Relaxed structures: Fm-3m Pt(111) on Pnma YCuS2(100)

11 cells of Pt(111) on 3 of YCuS2(100), with [2-31] along [011]; the film is strained by +2.6% and −2.9% in the plane and +0.4% along its normal. The learned potential PET-MAD placed the film on the substrate, for up to three pairs of terminations. DFT then relaxed up to 6 Å on each side of the interface, with the rest of the substrate held and the rest of the film rigid, and the same atoms of each slab alone.

The strained slab of Fm-3m Pt(111) alone (Pt66), relaxed in r2SCAN+rVV10:
66
Lattice="3.9301 6.2292 0 -7.8602 6.2292 0 0 0 25.6" pbc="T T F"
Pt -0.016 2.236 7.192
Pt -2.517 3.369 7.193
Pt 2.127 3.935 7.192
Pt -5.018 4.501 7.192
Pt -0.374 5.067 7.193
Pt -2.874 6.2 7.192
Pt 1.77 6.766 7.192
Pt -5.375 7.332 7.192
Pt -0.731 7.899 7.192
Pt -3.232 9.031 7.192
Pt -3.589 11.863 7.192
Pt -1.643 2.031 9.467
Pt 0.501 3.73 9.467
Pt -2 4.862 9.467
Pt 2.645 5.428 9.467
Pt -4.501 5.995 9.467
Pt 0.144 6.561 9.467
Pt -7.002 7.127 9.467
Pt -2.357 7.694 9.467
Pt -4.858 8.826 9.467
Pt -0.214 9.393 9.467
Pt -2.715 10.525 9.467
Pt -0.722 0.695 11.696
Pt 1.422 2.394 11.696
Pt -1.079 3.526 11.696
Pt -3.58 4.659 11.696
Pt 1.065 5.225 11.696
Pt -6.081 5.791 11.696
Pt -1.436 6.358 11.696
Pt -3.937 7.49 11.696
Pt 0.708 8.057 11.696
Pt -1.793 9.189 11.696
Pt -4.294 10.322 11.696
Pt -0.145 2.191 13.924
Pt -2.646 3.323 13.924
Pt 1.999 3.89 13.924
Pt -5.147 4.456 13.924
Pt -0.502 5.022 13.924
Pt -3.003 6.155 13.924
Pt 1.642 6.721 13.924
Pt -5.504 7.287 13.924
Pt -0.859 7.854 13.924
Pt -3.36 8.986 13.924
Pt -3.718 11.818 13.924
Pt -1.71 2.002 16.177
Pt 0.433 3.701 16.177
Pt -2.068 4.834 16.177
Pt 2.577 5.4 16.177
Pt -4.569 5.966 16.177
Pt 0.076 6.533 16.177
Pt -7.07 7.099 16.177
Pt -2.425 7.665 16.177
Pt -4.926 8.798 16.177
Pt -0.281 9.364 16.177
Pt -2.782 10.497 16.177
Pt -0.772 0.683 18.471
Pt 1.372 2.382 18.471
Pt -1.129 3.514 18.471
Pt -3.63 4.647 18.471
Pt 1.014 5.213 18.471
Pt -6.131 5.779 18.471
Pt -1.487 6.346 18.471
Pt -3.987 7.478 18.471
Pt 0.657 8.045 18.471
Pt -1.844 9.177 18.471
Pt -4.345 10.31 18.471
